Relaxed crystal structures

MgSnN2 (Pna21), relaxed in HSEsol:
{"group": "Pna2_1", "cell": {"a": 5.869, "b": 6.832, "c": 5.425}, "sites": [["Mg", "4a", 0.0829, 0.6246, 0], ["Sn", "4a", 0.0835, 0.1258, 0.0029], ["N", "4a", 0.078, 0.121, 0.3817], ["N", "4a", 0.0857, 0.6287, 0.3861]]}

InGa3N4 (Pmc21), relaxed in r2SCAN:
{"group": "Pmc2_1", "cell": {"a": 6.548, "b": 5.653, "c": 10.646}, "sites": [["In", "2a", 0, 0.6644, 0], ["Ga", "2b", 0.5, 0.6563, 0.0005], ["Ga", "4c", 0.2496, 0.1686, 0.0017], ["N", "2a", 0, 0.6686, 0.2004], ["N", "2b", 0.5, 0.6393, 0.1832], ["N", "4c", 0.2322, 0.1764, 0.1859], ["In", "2b", 0.5, -0.0024, 0.2507], ["Ga", "2a", 0, -0.0004, 0.2511], ["Ga", "4c", 0.2491, 0.4994, 0.2502], ["N", "2b", 0.5, 0.0063, 0.4548], ["N", "2a", 0, 0.9783, 0.4347], ["N", "4c", 0.2666, 0.5117, 0.433]]}

InGa3N4 (Pmc21), relaxed in r2SCANh:
{"group": "Pmc2_1", "cell": {"a": 6.531, "b": 5.638, "c": 10.616}, "sites": [["In", "2a", 0, 0.6644, 0], ["Ga", "2b", 0.5, 0.6562, 0.0005], ["Ga", "4c", 0.2496, 0.1684, 0.0017], ["N", "2a", 0, 0.6685, 0.2002], ["N", "2b", 0.5, 0.6395, 0.1833], ["N", "4c", 0.2324, 0.1761, 0.186], ["In", "2b", 0.5, -0.0025, 0.2507], ["Ga", "2a", 0, -0.0005, 0.2511], ["Ga", "4c", 0.2491, 0.4993, 0.2502], ["N", "2b", 0.5, 0.0063, 0.4547], ["N", "2a", 0, 0.9786, 0.4348], ["N", "4c", 0.2664, 0.5116, 0.433]]}

InGa3N4 (Cm), relaxed in r2SCAN:
{"group": "Cm", "cell": {"a": 16.402, "b": 6.546, "c": 5.657, "beta": 103.38}, "sites": [["In", "2a", 0, 0, 0], ["Ga", "2a", 0.5031, 0, 0.0145], ["Ga", "4b", 0.0041, 0.2497, 0.5004], ["N", "2a", 0.1347, 0, 0.088], ["N", "2a", 0.6251, 0, 0.1124], ["N", "4b", 0.1266, 0.2322, 0.5756], ["In", "2a", 0.6694, 0, 0.7831], ["Ga", "2a", 0.1696, 0, 0.7811], ["Ga", "4b", 0.1691, 0.2479, 0.2814], ["N", "2a", 0.8056, 0, 0.8652], ["N", "2a", 0.292, 0, 0.8836], ["N", "4b", 0.2913, 0.2651, 0.3523], ["In", "2a", 0.3384, 0, 0.5599], ["Ga", "2a", 0.8362, 0, 0.5478], ["Ga", "4b", 0.3357, 0.2494, 0.0616], ["N", "2a", 0.4736, 0, 0.6569], ["N", "2a", 0.9586, 0, 0.6116], ["N", "4b", 0.4578, 0.2326, 0.152]]}

ZnGa2SnN4 (Pna21), relaxed in r2SCAN:
{"group": "Pna2_1", "cell": {"a": 11.317, "b": 6.556, "c": 5.328}, "sites": [["Sn", "4a", 0.4179, 0.7495, 0], ["Ga", "4a", 0.4133, 0.2467, 0.0006], ["Zn", "4a", 0.1678, -0.0009, -0.0009], ["Ga", "4a", 0.1666, 0.4983, 0.0002], ["N", "4a", 0.421, 0.756, 0.3896], ["N", "4a", 0.411, 0.2414, 0.3668], ["N", "4a", 0.1697, 0.9893, 0.3841], ["N", "4a", 0.165, 0.5075, 0.3658]]}
